Relaxed structures: RuAl(110) on LaAlO3(10−14) (rhombohedral perovskite structure)

The metal film is strained to fit the substrate, and the learned potential PET-MAD placed it. DFT then relaxed the substrate's upper half and the film's two nearest planes, with the rest of the film rigid.

The substrate's slab alone (8 Al, 8 La and 24 O atoms), relaxed in r2SCAN+rVV10:
40
Lattice="-3.0925 4.3695 0 -6.1739 -4.3695 0 0 0 28.9996" pbc="T T F"
O -7.125 -2.988 5.5
O -5.192 0.827 5.5
La -6.18 -1.087 6.442
La -3.085 1.086 6.442
O -1.564 -1.055 6.476
O -7.694 1.06 6.476
Al -6.291 -4.184 6.59
Al -6.043 2.012 6.59
O -3.945 -1.035 7.612
O -2.293 3.178 7.612
O -6.812 -3.35 8.087
O -5.43 1.244 8.087
Al -7.709 -2.17 9.183
La -1.53 -1.082 9.212
O -6.225 -0.996 9.175
Al -4.616 0.005 9.183
O -3.015 1.014 9.175
La -7.708 1.101 9.212
O -3.884 -1.201 10.459
O -2.43 3.291 10.459
O -6.884 -3.141 10.608
O -5.257 1.106 10.608
Al -6.154 -4.348 11.883
La -6.154 -1.075 11.854
O -1.58 -0.988 11.891
O -7.636 1.023 11.891
La -3.065 1.108 11.854
Al -6.152 2.197 11.883
O -3.957 -0.992 12.978
O -2.257 3.152 12.978
O -6.824 -3.308 13.454
O -5.395 1.218 13.454
Al -7.82 -1.987 14.474
Al -4.479 -0.16 14.474
La -1.511 -1.061 14.624
O -6.168 -1.034 14.587
La -7.682 1.111 14.623
O -3.032 1.081 14.587
O -3.645 -1.356 15.565
O -8.67 -0.802 15.565

The strained film alone (12 Al and 12 Ru atoms), relaxed in r2SCAN+rVV10:
24
Lattice="-3.0925 4.3695 0 -6.1739 -4.3695 0 0 0 28.9996" pbc="T T F"
Ru -6.001 -1.875 17.985
Al -3.428 -1.147 18.006
Ru -0.854 -0.419 17.985
Al -7.547 0.309 18.006
Ru -4.974 1.038 17.985
Al -2.4 1.766 18.006
Al -6.515 -3.332 20.015
Ru -3.942 -2.604 20.026
Ru -8.061 -1.147 20.026
Al -5.488 -0.419 20.015
Ru -2.914 0.309 20.026
Al -4.461 2.494 20.015
Ru -6.002 -1.876 22.056
Al -3.428 -1.148 22.056
Ru -0.855 -0.419 22.056
Al -7.548 0.309 22.056
Ru -4.974 1.037 22.056
Al -2.401 1.765 22.056
Al -6.515 -3.332 24.161
Ru -3.942 -2.604 24.161
Ru -8.062 -1.148 24.161
Al -5.488 -0.419 24.161
Ru -2.915 0.309 24.161
Al -4.461 2.494 24.161
